Relaxed structures from a DFT study of CO adsorbed on bare monoclinic HfO2(001)

They can include metastable forms and reference structures, such as a clean host or a free molecule. Learned potentials proposed many of the starting structures, and made any amorphous part.

A slab (CHf32O65), relaxed in r2SCAN+rVV10 with the first 24 atoms held:
98
Lattice="10.179 0 0 0 10.3684 0 0 0 27" pbc="T T F"
O 4.043 3.686 5
O 9.132 3.686 5
O 4.043 8.87 5
O 9.132 8.87 5
O 1.29 1.035 5.263
O 6.38 1.035 5.263
O 1.29 6.219 5.263
O 6.38 6.219 5.263
Hf 2.806 4.949 5.895
Hf 7.896 4.949 5.895
Hf 2.806 10.133 5.895
Hf 7.896 10.133 5.895
Hf 0.106 2.399 6.099
Hf 5.196 2.399 6.099
Hf 0.106 7.583 6.099
Hf 5.196 7.583 6.099
O 1.55 3.67 6.667
O 6.64 3.67 6.667
O 1.55 8.854 6.667
O 6.64 8.854 6.667
O 3.633 1.3 6.998
O 8.723 1.3 6.998
O 3.633 6.484 6.998
O 8.723 6.484 6.998
O 3.926 3.97 7.581
O 9.014 3.964 7.604
O 3.926 9.144 7.589
O 9.013 9.153 7.593
O 0.883 1.586 7.967
O 5.967 1.597 7.979
O 0.88 6.769 7.99
O 5.966 6.783 7.985
Hf 2.469 2.803 8.457
Hf 7.547 2.818 8.48
Hf 2.464 7.997 8.474
Hf 7.552 7.998 8.471
Hf 4.761 0.224 8.81
Hf 9.821 0.255 8.81
Hf 4.743 5.423 8.819
Hf 9.84 5.413 8.83
O 1.197 4.118 9.33
O 6.328 4.191 9.297
O 6.317 9.34 9.309
O 1.213 9.361 9.29
O 3.213 1.308 9.708
O 8.286 1.326 9.716
O 3.19 6.496 9.735
O 8.293 6.508 9.734
O 3.591 3.857 10.148
O 8.689 3.878 10.238
O 3.571 9.025 10.197
O 8.67 9.064 10.208
O 5.575 1.007 10.619
O 0.496 1.074 10.62
O 0.47 6.186 10.657
O 5.55 6.203 10.657
Hf 2.041 4.905 11.124
Hf 7.144 4.971 11.13
Hf 2.041 10.137 11.081
Hf 7.133 10.145 11.133
Hf 4.355 2.403 11.418
Hf 9.419 7.572 11.45
Hf 9.464 2.411 11.497
Hf 4.282 7.525 11.493
O 5.952 3.567 11.907
O 0.783 8.84 11.94
O 5.82 8.835 11.985
O 0.805 3.666 12.121
O 2.842 1.266 12.306
O 7.992 1.262 12.32
O 2.803 6.35 12.366
O 7.892 6.488 12.363
O 3.271 3.802 12.786
O 3.129 9.077 12.871
O 8.187 9.117 12.923
O 8.201 3.987 12.97
O 5.267 1.5 13.222
O 0.196 1.499 13.283
O 5.152 6.699 13.303
O 0.069 6.808 13.256
Hf 1.879 2.5 13.748
Hf 6.636 2.854 13.831
Hf 6.655 7.929 13.794
Hf 1.512 8.073 13.86
Hf 4.162 0.074 13.979
Hf 9.012 0.289 14.036
Hf 3.805 5.421 14.094
Hf 8.988 5.545 14.092
O 5.395 4.176 14.643
O 0.305 9.394 14.71
O 5.584 9.292 14.751
O 2.873 1.232 14.914
O 7.765 1.548 14.917
O 2.779 6.958 14.915
O 10.098 3.732 14.991
O 2.012 4.316 15
O 7.76 6.717 14.994
C 0.748 4.704 15.065
